Relaxed structures: Fm-3m LaH2(110) on Fm-3m RbCl(110)

4 cells of LaH2(110) on 3 of RbCl(110), with [1-10] along [1-1-2]; the film is strained by +0.4% and +0.4% in the plane and +0.0% along its normal. The learned potential PET-MAD placed the film on the substrate, for up to three pairs of terminations. DFT then relaxed up to 6 Å on each side of the interface, with the rest of the substrate held and the rest of the film rigid, and the same atoms of each slab alone.

The interface (24 Cl, 48 H, 24 La and 24 Rb atoms), relaxed in r2SCAN+rVV10:
120
Lattice="4.634 6.5535 0 -9.268 6.5535 0 0 0 43.2" pbc="T T F"
Rb -2.323 3.276 7.249
Rb 2.311 3.276 7.249
Cl -6.942 6.552 7.243
Cl -2.308 6.552 7.243
Cl 2.326 6.552 7.243
Rb -2.323 9.83 7.249
Cl -4.637 3.28 9.434
Cl -0.003 3.28 9.434
Cl -4.637 9.834 9.434
Rb -9.263 6.558 9.465
Rb -4.629 6.558 9.465
Rb 0.005 6.558 9.465
Rb -2.317 3.277 11.81
Rb 2.317 3.277 11.81
Cl -6.951 6.553 11.81
Cl -2.317 6.553 11.81
Cl 2.317 6.553 11.81
Rb -2.317 9.83 11.81
Rb 0 0 14.127
Cl -4.634 3.277 14.127
Cl 0 3.277 14.127
Rb -4.634 6.553 14.127
Rb 0 6.553 14.127
Cl -4.634 9.83 14.127
Rb -2.317 3.277 16.445
Rb 2.317 3.277 16.445
Cl -6.951 6.553 16.445
Cl -2.317 6.553 16.445
Cl 2.317 6.553 16.445
Rb -2.317 9.83 16.445
Rb 0 0 18.762
Cl -4.634 3.277 18.762
Cl 0 3.277 18.762
Rb -4.634 6.553 18.762
Rb 0 6.553 18.762
Cl -4.634 9.83 18.762
Rb -2.326 3.312 20.947
Cl -2.388 6.593 20.986
Cl 2.386 6.576 20.969
Rb -6.939 9.832 21.197
Rb -2.356 9.891 21.206
Cl -6.955 6.587 21.33
Rb 0.013 6.607 22.965
Cl -0.25 3.615 23.337
Cl 0.205 9.611 23.331
Rb -0.332 0.451 23.536
Cl -4.662 9.911 23.527
Rb -4.318 6.221 23.569
H 1.117 6.009 25.814
H -1.214 7.259 25.806
H -5.869 5.956 25.921
H -8.12 7.319 25.924
H -1.357 2.422 26.032
H -3.376 4.303 26.021
La -1.064 4.823 26.108
La -5.899 8.433 26.119
La 0.971 8.447 26.108
La -3.456 11.394 26.122
H -3.642 9.05 26.195
H -5.716 10.778 26.188
La -0.055 1.683 27.945
La -4.672 5.038 27.946
La 2.265 5.057 27.946
H -2.328 5.785 27.9
H -4.705 7.474 27.906
H 2.236 7.489 27.903
La -2.356 8.219 27.948
H -4.654 12.354 27.905
H 0.004 4.138 28.005
H -7.043 9.134 27.984
H -0.096 9.138 28.006
H -2.316 10.694 27.988
H -3.508 9.078 29.947
H -5.852 10.752 29.947
H -1.196 2.526 29.957
H -3.53 4.197 29.958
La -1.2 4.99 29.958
H -5.836 5.825 29.966
H 1.109 5.831 29.981
H -1.2 7.446 29.982
H -8.158 7.453 29.966
La -5.846 8.286 29.96
La 1.108 8.287 29.958
La -3.514 11.545 29.96
La -0.045 1.724 31.941
H -0.058 4.19 31.935
La -4.679 5.001 31.941
La 2.272 5.001 31.941
H -2.354 5.813 31.933
H -4.692 7.467 31.935
H 2.259 7.467 31.935
La -2.362 8.277 31.941
H -6.988 9.089 31.933
H -0.037 9.089 31.933
H -2.375 10.744 31.935
H -4.671 12.366 31.933
H -1.233 2.559 33.928
H -3.499 4.164 33.928
H -5.867 5.836 33.928
H 1.084 5.836 33.928
H -8.133 7.441 33.928
H -1.182 7.441 33.928
H -3.55 9.113 33.928
H -5.816 10.718 33.928
La -1.206 4.999 33.981
La -5.84 8.276 33.981
La 1.111 8.276 33.981
La -3.523 11.553 33.981
La -0.049 1.725 35.711
La -4.683 5.002 35.711
La 2.268 5.002 35.711
La -2.366 8.279 35.711
H 0.036 4.122 35.944
H -2.454 5.88 35.94
H -4.598 7.399 35.944
H 2.353 7.399 35.944
H -7.088 9.157 35.94
H -0.137 9.157 35.94
H -2.281 10.676 35.944
H -4.771 12.434 35.94

The strained slab of Fm-3m LaH2(110) alone (48 H and 24 La atoms), relaxed in r2SCAN+rVV10:
72
Lattice="4.634 6.5535 0 -9.268 6.5535 0 0 0 23.04" pbc="T T F"
H -1.283 2.605 6.557
H -3.45 4.137 6.555
H -5.917 5.882 6.557
H 1.034 5.882 6.557
H -8.084 7.414 6.555
H -1.133 7.414 6.555
H -3.6 9.159 6.557
H -5.767 10.691 6.555
La -1.208 5.009 6.721
La -5.842 8.286 6.721
La 1.109 8.286 6.721
La -3.525 11.563 6.721
La -0.049 1.732 8.505
H -0.031 4.177 8.525
La -4.683 5.009 8.505
La 2.268 5.009 8.505
H -2.383 5.84 8.526
H -4.665 7.454 8.525
H 2.286 7.454 8.525
La -2.366 8.286 8.505
H -7.017 9.117 8.526
H -0.066 9.117 8.526
H -2.348 10.731 8.525
H -4.7 12.394 8.526
H -1.196 2.544 10.535
H -3.533 4.197 10.534
La -1.206 5.008 10.534
H -5.83 5.82 10.535
H 1.121 5.82 10.535
H -8.167 7.473 10.534
H -1.216 7.473 10.534
La -5.84 8.285 10.534
La 1.111 8.285 10.534
H -3.513 9.097 10.535
H -5.85 10.75 10.534
La -3.523 11.562 10.534
La -0.046 1.731 12.517
H -0.059 4.197 12.511
La -4.68 5.008 12.517
La 2.271 5.008 12.517
H -2.354 5.82 12.51
H -4.693 7.474 12.511
H 2.258 7.474 12.511
La -2.363 8.284 12.517
H -6.988 9.096 12.51
H -0.037 9.096 12.51
H -2.376 10.751 12.511
H -4.671 12.373 12.51
H -1.233 2.566 14.504
H -3.499 4.171 14.505
H -5.867 5.843 14.504
H 1.084 5.843 14.504
H -8.133 7.448 14.505
H -1.182 7.448 14.505
H -3.55 9.12 14.504
H -5.816 10.725 14.505
La -1.207 5.006 14.557
La -5.84 8.283 14.557
La 1.11 8.283 14.557
La -3.523 11.56 14.557
La -0.049 1.732 16.288
La -4.683 5.009 16.288
La 2.268 5.009 16.288
La -2.366 8.286 16.288
H 0.035 4.129 16.521
H -2.454 5.888 16.517
H -4.599 7.406 16.521
H 2.352 7.406 16.521
H -7.088 9.164 16.517
H -0.137 9.164 16.517
H -2.282 10.683 16.521
H -4.771 12.441 16.517
